Relaxed crystal structures

Sc5GeTe4 (I4/m), relaxed in r2SCAN:
{"group": "I4/m", "cell": {"a": 9.238, "c": 5.797}, "sites": [["Sc", "2a", 0, 0, 0], ["Sc", "8h", 0.2298, 0.4061, 0], ["Ge", "2b", 0, 0, 0.5], ["Te", "8h", 0.0932, 0.695, 0]]}

Sc4AsTe3 (Cmmm), relaxed in r2SCAN:
{"group": "Cmmm", "cell": {"a": 8.269, "b": 11.612, "c": 4.052}, "sites": [["Sc", "4g", 0.2818, 0, 0], ["Sc", "4j", 0, 0.2705, 0.5], ["As", "2c", 0.5, 0, 0.5], ["Te", "2d", 0, 0, 0.5], ["Te", "4e", 0.25, 0.25, 0]]}

Sc4SbTe4 (C2/m), relaxed in r2SCAN:
{"group": "C2/m", "cell": {"a": 13.814, "b": 4.139, "c": 10.196, "beta": 120.1}, "sites": [["Sc", "4i", 0.1988, 0, 0.3035], ["Sc", "4i", 0.4028, 0, 0.0989], ["Sb", "2a", 0, 0, 0], ["Te", "4i", 0.1982, 0, 0.7984], ["Te", "4i", 0.3999, 0, 0.5998]]}

Sc10In3Te3 (P-62m), relaxed in r2SCAN:
{"group": "P-62m", "cell": {"a": 8.456, "c": 5.984}, "sites": [["Sc", "3f", 0.2368, 0, 0], ["Sc", "3g", 0.76, 0, 0.5], ["Sc", "4h", "1/3", "2/3", 0.2488], ["In", "3f", 0.6097, 0, 0], ["Te", "3g", 0.389, 0, 0.5]]}

ScTe (P63/mmc), relaxed in r2SCAN:
{"group": "P6_3/mmc", "cell": {"a": 4.148, "c": 6.892}, "sites": [["Sc", "2a", 0, 0, 0], ["Te", "2c", "1/3", "2/3", 0.25]]}

Sc2SbTe (P63/mmc), relaxed in r2SCAN:
{"group": "P6_3/mmc", "cell": {"a": 4.152, "c": 13.692}, "sites": [["Sc", "4f", "1/3", "2/3", 0.6173], ["Sb", "2a", 0, 0, 0], ["Te", "2c", "1/3", "2/3", 0.25]]}

Sc4AsTe3 (P63/mmc), relaxed in r2SCAN:
{"group": "P6_3/mmc", "cell": {"a": 4.062, "c": 27.116}, "sites": [["As", "2a", 0, 0, 0], ["Sc", "4f", "1/3", "2/3", 0.0511], ["Te", "4f", "1/3", "2/3", 0.6208], ["Sc", "4f", "1/3", "2/3", 0.1857], ["Te", "2b", 0, 0, 0.25]]}

Sc2AsTe (P63/mmc), relaxed in r2SCAN:
{"group": "P6_3/mmc", "cell": {"a": 3.976, "c": 13.342}, "sites": [["Sc", "4f", "1/3", "2/3", 0.6075], ["As", "2a", 0, 0, 0], ["Te", "2c", "1/3", "2/3", 0.25]]}
